Relaxed structures from a DFT study of an adlayer of NO on Ru(10-15)

They can include metastable forms and reference structures, such as a clean host or a free molecule. Learned potentials proposed many of the starting structures, and made any amorphous part.

A slab (N10O10Ru80), relaxed in rev-vdW-DF2 with the first 40 atoms held:
100
Lattice="12.5651 0 0 -1.1695 10.7792 0 0 0 22.5" pbc="T T F"
Ru 6.883 0.747 6
Ru 6.591 3.442 6
Ru 6.299 6.136 6
Ru 6.006 8.831 6
Ru 0.308 0.034 6.134
Ru 0.016 2.728 6.134
Ru -0.276 5.423 6.134
Ru -0.569 8.118 6.134
Ru 4.544 1.856 6.804
Ru 4.252 4.551 6.804
Ru 3.96 7.246 6.804
Ru 3.667 9.941 6.804
Ru 10.535 1.143 6.937
Ru 10.242 3.838 6.937
Ru 9.95 6.533 6.937
Ru 9.657 9.227 6.937
Ru 2.498 0.271 7.607
Ru 2.205 2.966 7.607
Ru 1.913 5.661 7.607
Ru 1.621 8.355 7.607
Ru 8.196 2.252 7.741
Ru 7.903 4.947 7.741
Ru 7.611 7.642 7.741
Ru 7.318 10.337 7.741
Ru 0.159 1.381 8.411
Ru -0.134 4.075 8.411
Ru -0.426 6.77 8.411
Ru -0.718 9.465 8.411
Ru 6.149 0.667 8.544
Ru 5.857 3.362 8.544
Ru 5.564 6.057 8.544
Ru 5.272 8.752 8.544
Ru 10.385 2.49 9.214
Ru 10.092 5.185 9.214
Ru 9.8 7.88 9.214
Ru 9.508 10.574 9.214
Ru 3.81 1.777 9.348
Ru 3.518 4.471 9.348
Ru 3.225 7.166 9.348
Ru 2.933 9.861 9.348
Ru 8.345 0.901 10.035
Ru 8.019 3.595 9.986
Ru 7.76 6.3 10.035
Ru 7.44 8.989 9.986
Ru 1.757 0.187 10.134
Ru 1.464 2.904 10.124
Ru 1.172 5.562 10.126
Ru 0.885 8.28 10.135
Ru 5.988 2.022 10.802
Ru 5.707 4.703 10.797
Ru 5.405 7.41 10.802
Ru 5.112 10.092 10.8
Ru 11.993 1.308 10.941
Ru 11.697 3.995 10.912
Ru 11.409 6.684 10.942
Ru 11.117 9.384 10.896
Ru 3.897 0.414 11.597
Ru 3.631 3.129 11.597
Ru 3.333 5.804 11.6
Ru 3.03 8.52 11.6
Ru 9.66 2.367 11.726
Ru 9.36 5.147 11.726
Ru 9.08 7.768 11.734
Ru 8.78 10.533 11.735
Ru 1.601 1.556 12.308
Ru 1.022 6.91 12.31
Ru 0.739 9.621 12.403
Ru 7.526 0.815 12.475
Ru 7.33 3.52 12.529
Ru 6.953 6.209 12.473
Ru 6.725 8.912 12.531
Ru 1.358 4.235 12.608
N 9.286 3.734 13.147
Ru 11.812 2.535 13.213
Ru 11.498 5.445 13.214
N 8.658 9.122 13.162
Ru 12.186 0.008 13.271
Ru 11.32 7.994 13.271
Ru 5.269 1.955 13.389
Ru 5.042 4.622 13.401
Ru 4.704 7.336 13.401
Ru 4.383 10.001 13.383
O 10.275 3.84 14.099
O 9.526 9.219 14.162
N -0.206 9.52 14.23
N 1.733 4.268 14.336
N 5.009 0.549 14.734
N 11.757 1.31 14.721
N 11.172 6.628 14.719
N 5.165 3.27 14.835
N 4.771 5.972 14.809
N 4.491 8.678 14.829
O 0.29 9.573 15.339
O 1.935 4.282 15.485
O 4.649 0.51 15.868
O 11.477 1.289 15.877
O 10.887 6.589 15.874
O 5.174 3.26 16.025
O 4.684 5.957 15.997
O 4.445 8.684 16.017

A slab (N12O12Ru80), relaxed in rev-vdW-DF2 with the first 40 atoms held:
104
Lattice="12.5651 0 0 -1.1695 10.7792 0 0 0 22.5" pbc="T T F"
Ru 6.883 0.747 6
Ru 6.591 3.442 6
Ru 6.299 6.136 6
Ru 6.006 8.831 6
Ru 0.308 0.034 6.134
Ru 0.016 2.728 6.134
Ru -0.276 5.423 6.134
Ru -0.569 8.118 6.134
Ru 4.544 1.856 6.804
Ru 4.252 4.551 6.804
Ru 3.96 7.246 6.804
Ru 3.667 9.941 6.804
Ru 10.535 1.143 6.937
Ru 10.242 3.838 6.937
Ru 9.95 6.533 6.937
Ru 9.657 9.227 6.937
Ru 2.498 0.271 7.607
Ru 2.205 2.966 7.607
Ru 1.913 5.661 7.607
Ru 1.621 8.355 7.607
Ru 8.196 2.252 7.741
Ru 7.903 4.947 7.741
Ru 7.611 7.642 7.741
Ru 7.318 10.337 7.741
Ru 0.159 1.381 8.411
Ru -0.134 4.075 8.411
Ru -0.426 6.77 8.411
Ru -0.718 9.465 8.411
Ru 6.149 0.667 8.544
Ru 5.857 3.362 8.544
Ru 5.564 6.057 8.544
Ru 5.272 8.752 8.544
Ru 10.385 2.49 9.214
Ru 10.092 5.185 9.214
Ru 9.8 7.88 9.214
Ru 9.508 10.574 9.214
Ru 3.81 1.777 9.348
Ru 3.518 4.471 9.348
Ru 3.225 7.166 9.348
Ru 2.933 9.861 9.348
Ru 8.335 0.906 10.034
Ru 8.012 3.595 9.99
Ru 7.75 6.296 10.034
Ru 7.427 8.985 9.99
Ru 1.76 0.179 10.129
Ru 1.474 2.9 10.131
Ru 1.175 5.568 10.129
Ru 0.889 8.289 10.131
Ru 6 2.018 10.794
Ru 5.71 4.707 10.795
Ru 5.416 7.407 10.794
Ru 5.125 10.097 10.795
Ru 11.707 3.996 10.893
Ru 11.122 9.386 10.893
Ru 11.992 1.301 10.952
Ru 11.407 6.691 10.952
Ru 3.899 0.414 11.584
Ru 3.615 3.129 11.606
Ru 3.314 5.803 11.584
Ru 3.03 8.519 11.606
Ru 9.676 2.379 11.723
Ru 9.375 5.141 11.723
Ru 9.091 7.769 11.723
Ru 8.79 10.531 11.723
Ru 1.622 1.539 12.303
Ru 1.037 6.928 12.303
Ru 1.325 4.234 12.405
Ru 0.741 9.624 12.406
Ru 7.316 3.52 12.505
Ru 6.732 8.91 12.505
Ru 7.638 0.83 12.751
Ru 7.053 6.219 12.751
N 9.258 3.732 13.148
N 8.673 9.121 13.148
Ru 12.181 0.025 13.283
Ru 11.903 2.587 13.28
Ru 11.595 5.415 13.283
Ru 11.319 7.977 13.28
Ru 5.207 1.965 13.373
Ru 4.926 4.582 13.372
Ru 4.622 7.354 13.373
Ru 4.342 9.971 13.373
O 10.119 3.826 14.159
N 0.381 4.131 14.224
O 9.534 9.215 14.159
N -0.204 9.521 14.224
N 8.254 0.891 14.402
N 7.668 6.283 14.403
N 4.902 0.531 14.683
N 4.317 5.921 14.683
N 11.913 1.292 14.765
N 5.244 3.292 14.83
N 11.327 6.682 14.765
N 4.657 8.681 14.83
O 0.882 4.186 15.329
O 0.298 9.575 15.33
O 8.644 0.93 15.498
O 8.058 6.324 15.498
O 4.53 0.486 15.816
O 3.945 5.875 15.816
O 11.82 1.284 15.948
O 11.234 6.673 15.948
O 5.327 3.3 16.016
O 4.737 8.689 16.017

A slab (N12O12Ru80), relaxed in rev-vdW-DF2 with the first 40 atoms held:
104
Lattice="12.5651 0 0 -1.1695 10.7792 0 0 0 22.5" pbc="T T F"
Ru 6.883 0.747 6
Ru 6.591 3.442 6
Ru 6.299 6.136 6
Ru 6.006 8.831 6
Ru 0.308 0.034 6.134
Ru 0.016 2.728 6.134
Ru -0.276 5.423 6.134
Ru -0.569 8.118 6.134
Ru 4.544 1.856 6.804
Ru 4.252 4.551 6.804
Ru 3.96 7.246 6.804
Ru 3.667 9.941 6.804
Ru 10.535 1.143 6.937
Ru 10.242 3.838 6.937
Ru 9.95 6.533 6.937
Ru 9.657 9.227 6.937
Ru 2.498 0.271 7.607
Ru 2.205 2.966 7.607
Ru 1.913 5.661 7.607
Ru 1.621 8.355 7.607
Ru 8.196 2.252 7.741
Ru 7.903 4.947 7.741
Ru 7.611 7.642 7.741
Ru 7.318 10.337 7.741
Ru 0.159 1.381 8.411
Ru -0.134 4.075 8.411
Ru -0.426 6.77 8.411
Ru -0.718 9.465 8.411
Ru 6.149 0.667 8.544
Ru 5.857 3.362 8.544
Ru 5.564 6.057 8.544
Ru 5.272 8.752 8.544
Ru 10.385 2.49 9.214
Ru 10.092 5.185 9.214
Ru 9.8 7.88 9.214
Ru 9.508 10.574 9.214
Ru 3.81 1.777 9.348
Ru 3.518 4.471 9.348
Ru 3.225 7.166 9.348
Ru 2.933 9.861 9.348
Ru 8.322 0.899 10.018
Ru 8.027 3.6 10.018
Ru 7.741 6.289 10.014
Ru 7.447 8.986 10.015
Ru 1.761 0.195 10.141
Ru 1.478 2.886 10.117
Ru 1.178 5.583 10.139
Ru 0.891 8.278 10.136
Ru 6.007 2.012 10.79
Ru 5.688 4.713 10.775
Ru 5.41 7.393 10.797
Ru 5.108 10.095 10.793
Ru 11.98 1.292 10.906
Ru 11.677 4.006 10.898
Ru 11.393 6.684 10.91
Ru 11.094 9.386 10.897
Ru 3.897 0.393 11.587
Ru 3.655 3.136 11.604
Ru 3.308 5.836 11.585
Ru 3.034 8.517 11.599
Ru 9.654 2.418 11.67
Ru 9.375 5.109 11.664
Ru 9.082 7.79 11.681
Ru 8.797 10.496 11.669
Ru 1.289 4.189 12.346
Ru 1.018 6.939 12.328
Ru 0.711 9.611 12.324
Ru 1.58 1.575 12.351
Ru 7.382 3.511 12.641
Ru 7.063 6.245 12.61
Ru 7.707 0.822 12.682
Ru 6.837 8.918 12.676
Ru 11.782 2.659 13.243
Ru 5.149 1.91 13.343
Ru 11.545 5.34 13.272
Ru 11.279 8.054 13.27
Ru 10.979 10.717 13.266
Ru 4.949 4.621 13.407
Ru 4.521 7.329 13.418
Ru 4.25 10.024 13.43
N 3.588 3.152 13.611
N 7.622 7.58 13.94
N 8.057 2.268 14.008
O 2.326 3.033 14.038
N 7.179 10.309 14.031
N 6.906 4.845 14.12
N 4.637 0.568 14.65
N 11.22 3.954 14.634
N 11.941 1.306 14.677
N 4.106 5.893 14.663
N 11.388 6.684 14.697
N 3.864 8.614 14.74
N 10.761 9.352 14.669
O 8.401 2.322 15.146
O 8.045 7.592 15.053
O 7.56 10.346 15.158
O 7.233 4.899 15.286
O 3.964 0.585 15.636
O 3.518 5.722 15.685
O 10.864 3.91 15.765
O 3.394 8.571 15.834
O 10.466 9.319 15.817
O 11.942 1.318 15.865
O 11.384 6.683 15.885

A slab (N12O12Ru80), relaxed in rev-vdW-DF2 with the first 40 atoms held:
104
Lattice="12.5651 0 0 -1.1695 10.7792 0 0 0 22.5" pbc="T T F"
Ru 6.883 0.747 6
Ru 6.591 3.442 6
Ru 6.299 6.136 6
Ru 6.006 8.831 6
Ru 0.308 0.034 6.134
Ru 0.016 2.728 6.134
Ru -0.276 5.423 6.134
Ru -0.569 8.118 6.134
Ru 4.544 1.856 6.804
Ru 4.252 4.551 6.804
Ru 3.96 7.246 6.804
Ru 3.667 9.941 6.804
Ru 10.535 1.143 6.937
Ru 10.242 3.838 6.937
Ru 9.95 6.533 6.937
Ru 9.657 9.227 6.937
Ru 2.498 0.271 7.607
Ru 2.205 2.966 7.607
Ru 1.913 5.661 7.607
Ru 1.621 8.355 7.607
Ru 8.196 2.252 7.741
Ru 7.903 4.947 7.741
Ru 7.611 7.642 7.741
Ru 7.318 10.337 7.741
Ru 0.159 1.381 8.411
Ru -0.134 4.075 8.411
Ru -0.426 6.77 8.411
Ru -0.718 9.465 8.411
Ru 6.149 0.667 8.544
Ru 5.857 3.362 8.544
Ru 5.564 6.057 8.544
Ru 5.272 8.752 8.544
Ru 10.385 2.49 9.214
Ru 10.092 5.185 9.214
Ru 9.8 7.88 9.214
Ru 9.508 10.574 9.214
Ru 3.81 1.777 9.348
Ru 3.518 4.471 9.348
Ru 3.225 7.166 9.348
Ru 2.933 9.861 9.348
Ru 8.329 0.906 10.018
Ru 8.041 3.598 10.019
Ru 7.746 6.292 10.013
Ru 7.455 8.985 10.021
Ru 1.754 0.189 10.127
Ru 1.475 2.889 10.131
Ru 1.171 5.58 10.13
Ru 0.892 8.28 10.129
Ru 5.986 2.023 10.787
Ru 5.673 4.7 10.775
Ru 5.409 7.395 10.778
Ru 5.107 10.097 10.78
Ru 11.972 1.295 10.912
Ru 11.675 3.998 10.903
Ru 11.387 6.685 10.914
Ru 11.095 9.389 10.905
Ru 3.899 0.428 11.586
Ru 3.617 3.124 11.59
Ru 3.315 5.8 11.587
Ru 3.031 8.509 11.598
Ru 9.399 5.111 11.662
Ru 8.809 10.501 11.667
Ru 9.621 2.412 11.807
Ru 9.043 7.78 11.799
Ru 1.618 1.55 12.323
Ru 1.311 4.225 12.314
Ru 1.036 6.935 12.322
Ru 0.733 9.614 12.321
Ru 7.657 0.829 12.623
Ru 7.345 3.498 12.569
Ru 7.042 6.237 12.561
Ru 6.802 8.911 12.621
Ru 11.919 2.678 13.266
Ru 11.604 5.338 13.276
Ru 11.334 8.066 13.264
Ru 11.012 10.729 13.268
Ru 5.118 1.904 13.409
Ru 4.944 4.623 13.442
Ru 4.54 7.346 13.389
Ru 4.263 9.985 13.386
N 8.582 2.356 13.691
N 8.007 7.601 13.695
N 7.042 10.307 14.015
N 6.96 4.844 14.076
N 4.785 0.505 14.718
N 12.109 1.311 14.691
N 4.466 3.192 14.73
N 11.519 3.99 14.704
N 4.078 5.92 14.653
N 11.549 6.71 14.692
N 10.884 9.372 14.688
O 9 2.394 14.823
O 8.421 7.627 14.828
N 4.402 8.64 14.837
O 7.351 4.887 15.221
O 7.373 10.335 15.158
O 3.507 5.894 15.698
O 4.311 0.404 15.806
O 3.988 3.151 15.817
O 12.181 1.32 15.876
O 11.356 3.967 15.877
O 11.645 6.729 15.875
O 10.672 9.345 15.853
O 4.369 8.646 16.025

A slab (N12O12Ru80), relaxed in rev-vdW-DF2 with the first 40 atoms held:
104
Lattice="12.5651 0 0 -1.1695 10.7792 0 0 0 22.5" pbc="T T F"
Ru 6.883 0.747 6
Ru 6.591 3.442 6
Ru 6.299 6.136 6
Ru 6.006 8.831 6
Ru 0.308 0.034 6.134
Ru 0.016 2.728 6.134
Ru -0.276 5.423 6.134
Ru -0.569 8.118 6.134
Ru 4.544 1.856 6.804
Ru 4.252 4.551 6.804
Ru 3.96 7.246 6.804
Ru 3.667 9.941 6.804
Ru 10.535 1.143 6.937
Ru 10.242 3.838 6.937
Ru 9.95 6.533 6.937
Ru 9.657 9.227 6.937
Ru 2.498 0.271 7.607
Ru 2.205 2.966 7.607
Ru 1.913 5.661 7.607
Ru 1.621 8.355 7.607
Ru 8.196 2.252 7.741
Ru 7.903 4.947 7.741
Ru 7.611 7.642 7.741
Ru 7.318 10.337 7.741
Ru 0.159 1.381 8.411
Ru -0.134 4.075 8.411
Ru -0.426 6.77 8.411
Ru -0.718 9.465 8.411
Ru 6.149 0.667 8.544
Ru 5.857 3.362 8.544
Ru 5.564 6.057 8.544
Ru 5.272 8.752 8.544
Ru 10.385 2.49 9.214
Ru 10.092 5.185 9.214
Ru 9.8 7.88 9.214
Ru 9.508 10.574 9.214
Ru 3.81 1.777 9.348
Ru 3.518 4.471 9.348
Ru 3.225 7.166 9.348
Ru 2.933 9.861 9.348
Ru 8.322 0.898 10.02
Ru 8.027 3.602 10.015
Ru 7.741 6.289 10.016
Ru 7.446 8.989 10.013
Ru 1.762 0.193 10.14
Ru 1.478 2.888 10.118
Ru 1.177 5.581 10.139
Ru 0.892 8.277 10.135
Ru 6.003 2.012 10.794
Ru 5.692 4.715 10.773
Ru 5.406 7.393 10.799
Ru 5.112 10.097 10.791
Ru 11.976 1.29 10.894
Ru 11.682 4.006 10.909
Ru 11.388 6.684 10.899
Ru 11.099 9.387 10.908
Ru 3.894 0.396 11.587
Ru 3.655 3.134 11.605
Ru 3.307 5.84 11.585
Ru 3.035 8.516 11.598
Ru 9.654 2.425 11.671
Ru 9.377 5.104 11.666
Ru 9.081 7.794 11.678
Ru 8.796 10.491 11.669
Ru 1.569 1.564 12.342
Ru 1.001 6.933 12.323
Ru 0.723 9.61 12.329
Ru 1.302 4.183 12.356
Ru 7.381 3.514 12.641
Ru 7.068 6.249 12.612
Ru 7.711 0.83 12.681
Ru 6.831 8.923 12.676
Ru 11.797 2.626 13.242
Ru 5.143 1.909 13.347
Ru 11.555 5.367 13.273
Ru 11.271 8.027 13.27
Ru 10.968 10.738 13.267
Ru 4.956 4.624 13.403
Ru 4.523 7.329 13.417
Ru 4.247 10.026 13.43
N 3.59 3.165 13.613
N 8.083 2.281 14
O 2.329 3.077 14.045
N 7.596 7.591 13.952
N 7.164 10.312 14.035
N 6.909 4.848 14.121
N 11.567 1.254 14.645
N 4.633 0.569 14.653
N 11.73 3.993 14.675
N 4.108 5.895 14.66
N 11.028 6.638 14.67
N 3.853 8.613 14.734
N 11.051 9.379 14.694
O 8.444 2.342 15.132
O 8 7.609 15.072
O 7.535 10.348 15.165
O 7.237 4.901 15.287
O 3.959 0.582 15.638
O 3.518 5.719 15.68
O 11.248 1.229 15.787
O 10.724 6.607 15.815
O 3.375 8.567 15.825
O 11.81 3.986 15.86
O 11.004 9.377 15.881

A slab (N16O16Ru80), relaxed in rev-vdW-DF2 with the first 40 atoms held:
112
Lattice="12.5651 0 0 -1.1695 10.7792 0 0 0 22.5" pbc="T T F"
Ru 6.883 0.747 6
Ru 6.591 3.442 6
Ru 6.299 6.136 6
Ru 6.006 8.831 6
Ru 0.308 0.034 6.134
Ru 0.016 2.728 6.134
Ru -0.276 5.423 6.134
Ru -0.569 8.118 6.134
Ru 4.544 1.856 6.804
Ru 4.252 4.551 6.804
Ru 3.96 7.246 6.804
Ru 3.667 9.941 6.804
Ru 10.535 1.143 6.937
Ru 10.242 3.838 6.937
Ru 9.95 6.533 6.937
Ru 9.657 9.227 6.937
Ru 2.498 0.271 7.607
Ru 2.205 2.966 7.607
Ru 1.913 5.661 7.607
Ru 1.621 8.355 7.607
Ru 8.196 2.252 7.741
Ru 7.903 4.947 7.741
Ru 7.611 7.642 7.741
Ru 7.318 10.337 7.741
Ru 0.159 1.381 8.411
Ru -0.134 4.075 8.411
Ru -0.426 6.77 8.411
Ru -0.718 9.465 8.411
Ru 6.149 0.667 8.544
Ru 5.857 3.362 8.544
Ru 5.564 6.057 8.544
Ru 5.272 8.752 8.544
Ru 10.385 2.49 9.214
Ru 10.092 5.185 9.214
Ru 9.8 7.88 9.214
Ru 9.508 10.574 9.214
Ru 3.81 1.777 9.348
Ru 3.518 4.471 9.348
Ru 3.225 7.166 9.348
Ru 2.933 9.861 9.348
Ru 8.331 0.9 9.999
Ru 8.032 3.603 9.998
Ru 7.736 6.283 9.999
Ru 7.456 8.993 10.006
Ru 1.752 0.188 10.108
Ru 1.462 2.883 10.112
Ru 1.175 5.583 10.111
Ru 0.875 8.279 10.094
Ru 5.967 2.023 10.789
Ru 5.68 4.703 10.778
Ru 5.394 7.392 10.785
Ru 5.098 10.094 10.78
Ru 11.994 1.308 10.905
Ru 11.703 3.995 10.9
Ru 11.387 6.684 10.895
Ru 11.102 9.382 10.901
Ru 3.926 0.463 11.572
Ru 3.652 3.126 11.583
Ru 3.352 5.781 11.586
Ru 9.651 2.425 11.658
Ru 9.361 5.099 11.66
Ru 9.078 7.78 11.656
Ru 3.033 8.504 11.724
Ru 8.752 10.501 11.795
Ru 0.947 6.861 12.443
Ru 0.655 9.673 12.437
Ru 7.678 0.829 12.585
Ru 1.604 1.542 12.558
Ru 7.393 3.505 12.611
Ru 1.308 4.236 12.569
Ru 7.105 6.233 12.6
Ru 6.829 8.922 12.582
Ru 11.632 2.633 13.293
Ru 11.344 5.318 13.271
Ru 11.084 8.008 13.296
Ru 10.904 10.722 13.266
Ru 5.202 1.912 13.413
Ru 5.028 4.629 13.443
Ru 4.702 7.354 13.382
Ru 4.45 10.019 13.402
N 1.809 8.382 13.463
N 7.768 10.4 13.66
N 7.535 7.616 13.943
N 1.817 0.14 13.998
N 7.973 2.213 13.998
N 1.7 2.916 13.985
N 1.286 5.652 13.977
N 7.063 4.854 14.108
N 10.726 6.623 14.631
O 2.136 8.421 14.642
N 11.702 1.289 14.708
N 11.064 3.914 14.655
N 10.814 9.318 14.704
N 5.116 0.525 14.789
N 4.792 3.223 14.818
N 4.455 5.978 14.767
N 4.924 8.714 14.798
O 8.112 10.432 14.82
O 8.28 2.216 15.146
O 1.514 5.726 15.143
O 7.822 7.685 15.095
O 2.11 0.128 15.156
O 1.921 2.936 15.155
O 7.447 4.902 15.253
O 10.751 3.888 15.799
O 10.346 6.574 15.753
O 11.734 1.283 15.892
O 4.234 6.004 15.933
O 5.21 8.735 15.948
O 10.759 9.338 15.887
O 4.896 0.451 15.955
O 4.652 3.211 15.996

A slab (N16O16Ru80), relaxed in rev-vdW-DF2 with the first 40 atoms held:
112
Lattice="12.5651 0 0 -1.1695 10.7792 0 0 0 22.5" pbc="T T F"
Ru 6.883 0.747 6
Ru 6.591 3.442 6
Ru 6.299 6.136 6
Ru 6.006 8.831 6
Ru 0.308 0.034 6.134
Ru 0.016 2.728 6.134
Ru -0.276 5.423 6.134
Ru -0.569 8.118 6.134
Ru 4.544 1.856 6.804
Ru 4.252 4.551 6.804
Ru 3.96 7.246 6.804
Ru 3.667 9.941 6.804
Ru 10.535 1.143 6.937
Ru 10.242 3.838 6.937
Ru 9.95 6.533 6.937
Ru 9.657 9.227 6.937
Ru 2.498 0.271 7.607
Ru 2.205 2.966 7.607
Ru 1.913 5.661 7.607
Ru 1.621 8.355 7.607
Ru 8.196 2.252 7.741
Ru 7.903 4.947 7.741
Ru 7.611 7.642 7.741
Ru 7.318 10.337 7.741
Ru 0.159 1.381 8.411
Ru -0.134 4.075 8.411
Ru -0.426 6.77 8.411
Ru -0.718 9.465 8.411
Ru 6.149 0.667 8.544
Ru 5.857 3.362 8.544
Ru 5.564 6.057 8.544
Ru 5.272 8.752 8.544
Ru 10.385 2.49 9.214
Ru 10.092 5.185 9.214
Ru 9.8 7.88 9.214
Ru 9.508 10.574 9.214
Ru 3.81 1.777 9.348
Ru 3.518 4.471 9.348
Ru 3.225 7.166 9.348
Ru 2.933 9.861 9.348
Ru 8.318 0.901 10.003
Ru 8.026 3.602 9.995
Ru 7.736 6.288 9.995
Ru 7.438 8.987 10.003
Ru 1.746 0.188 10.106
Ru 1.454 2.883 10.107
Ru 1.162 5.579 10.107
Ru 0.869 8.275 10.105
Ru 5.985 2.021 10.784
Ru 5.678 4.707 10.772
Ru 5.4 7.396 10.785
Ru 5.103 10.096 10.778
Ru 12 1.295 10.901
Ru 11.702 4 10.901
Ru 11.412 6.686 10.902
Ru 11.121 9.39 10.903
Ru 3.925 0.428 11.585
Ru 3.628 3.121 11.581
Ru 3.343 5.817 11.583
Ru 3.041 8.504 11.581
Ru 9.64 2.418 11.664
Ru 9.35 5.103 11.659
Ru 9.056 7.791 11.662
Ru 8.77 10.492 11.657
Ru 1.584 1.538 12.558
Ru 7.386 3.51 12.6
Ru 1.3 4.225 12.554
Ru 7.092 6.243 12.601
Ru 0.998 6.928 12.557
Ru 0.715 9.614 12.56
Ru 7.714 0.838 12.66
Ru 6.829 8.924 12.662
Ru 11.634 2.62 13.271
Ru 11.302 5.314 13.283
Ru 11.041 8.009 13.275
Ru 10.74 10.704 13.281
Ru 5.197 1.905 13.396
Ru 5.011 4.635 13.427
Ru 4.607 7.327 13.401
Ru 4.342 10.022 13.395
N 2.015 0.218 13.965
N 8.099 2.285 13.975
N 1.597 2.901 13.995
N 1.394 5.601 13.966
N 7.491 7.596 13.986
N 1.02 8.288 13.996
N 7.031 4.852 14.099
N 7.066 10.31 14.05
N 11.396 1.233 14.657
N 11.233 3.944 14.688
N 10.781 6.616 14.658
N 10.6 9.327 14.678
N 5.266 0.575 14.822
N 4.706 3.215 14.768
N 4.5 5.969 14.804
N 4.177 8.64 14.779
O 2.301 0.251 15.12
O 8.43 2.338 15.116
O 1.63 5.626 15.133
O 7.816 7.618 15.13
O 1.787 2.922 15.17
O 7.403 4.891 15.249
O 1.222 8.309 15.17
O 7.364 10.345 15.202
O 11.125 1.21 15.812
O 10.499 6.59 15.809
O 4.46 3.184 15.929
O 11.129 3.924 15.87
O 3.939 8.631 15.944
O 10.424 9.303 15.852
O 5.256 0.567 16.01
O 4.362 5.943 15.982

A slab (N16O16Ru80), relaxed in rev-vdW-DF2 with the first 40 atoms held:
112
Lattice="12.5651 0 0 -1.1695 10.7792 0 0 0 22.5" pbc="T T F"
Ru 6.883 0.747 6
Ru 6.591 3.442 6
Ru 6.299 6.136 6
Ru 6.006 8.831 6
Ru 0.308 0.034 6.134
Ru 0.016 2.728 6.134
Ru -0.276 5.423 6.134
Ru -0.569 8.118 6.134
Ru 4.544 1.856 6.804
Ru 4.252 4.551 6.804
Ru 3.96 7.246 6.804
Ru 3.667 9.941 6.804
Ru 10.535 1.143 6.937
Ru 10.242 3.838 6.937
Ru 9.95 6.533 6.937
Ru 9.657 9.227 6.937
Ru 2.498 0.271 7.607
Ru 2.205 2.966 7.607
Ru 1.913 5.661 7.607
Ru 1.621 8.355 7.607
Ru 8.196 2.252 7.741
Ru 7.903 4.947 7.741
Ru 7.611 7.642 7.741
Ru 7.318 10.337 7.741
Ru 0.159 1.381 8.411
Ru -0.134 4.075 8.411
Ru -0.426 6.77 8.411
Ru -0.718 9.465 8.411
Ru 6.149 0.667 8.544
Ru 5.857 3.362 8.544
Ru 5.564 6.057 8.544
Ru 5.272 8.752 8.544
Ru 10.385 2.49 9.214
Ru 10.092 5.185 9.214
Ru 9.8 7.88 9.214
Ru 9.508 10.574 9.214
Ru 3.81 1.777 9.348
Ru 3.518 4.471 9.348
Ru 3.225 7.166 9.348
Ru 2.933 9.861 9.348
Ru 8.334 0.894 10.007
Ru 8.034 3.601 9.996
Ru 7.752 6.296 10.001
Ru 7.466 8.989 10.016
Ru 1.743 0.179 10.135
Ru 1.462 2.88 10.115
Ru 1.165 5.59 10.136
Ru 0.848 8.278 10.089
Ru 5.968 2.024 10.792
Ru 5.668 4.697 10.781
Ru 5.378 7.39 10.793
Ru 5.086 10.099 10.787
Ru 11.988 1.305 10.911
Ru 11.701 3.992 10.898
Ru 11.394 6.689 10.911
Ru 11.1 9.386 10.912
Ru 3.924 0.479 11.569
Ru 3.65 3.13 11.583
Ru 3.354 5.761 11.58
Ru 3.058 8.516 11.566
Ru 9.652 2.425 11.658
Ru 9.37 5.093 11.66
Ru 9.033 7.769 11.803
Ru 8.737 10.502 11.827
Ru 7.062 6.217 12.543
Ru 0.997 6.874 12.477
Ru 0.696 9.675 12.478
Ru 7.659 0.85 12.594
Ru 1.613 1.545 12.573
Ru 7.394 3.511 12.602
Ru 1.314 4.236 12.575
Ru 6.758 8.916 12.689
Ru 11.631 2.637 13.291
Ru 11.368 5.317 13.261
Ru 11.184 8.032 13.304
N 2.024 8.407 13.263
Ru 10.91 10.723 13.266
Ru 5.222 1.896 13.424
Ru 4.662 7.382 13.392
Ru 4.417 9.968 13.389
Ru 5.032 4.635 13.458
N 8.06 7.579 13.665
N 7.799 10.422 13.667
N 1.929 0.151 14
N 7.964 2.225 14
N 1.714 2.919 13.992
N 1.366 5.671 13.979
N 7.078 4.894 14.085
O 2.859 8.494 14.296
N 10.966 3.922 14.616
N 5.604 8.775 14.564
N 11.728 1.307 14.711
N 11.164 6.658 14.707
N 10.903 9.342 14.722
N 5.269 0.538 14.808
N 4.809 3.218 14.827
N 4.558 5.992 14.795
O 8.439 7.606 14.812
O 8.163 10.474 14.82
O 1.635 5.749 15.137
O 2.246 0.137 15.151
O 8.256 2.228 15.153
O 1.937 2.943 15.161
O 7.477 4.962 15.223
O 10.566 3.892 15.732
O 5.987 8.817 15.699
O 11.778 1.315 15.895
O 11.155 6.617 15.892
O 10.864 9.371 15.904
O 5.139 0.419 15.982
O 4.689 3.2 16.008
O 4.372 6.066 15.964
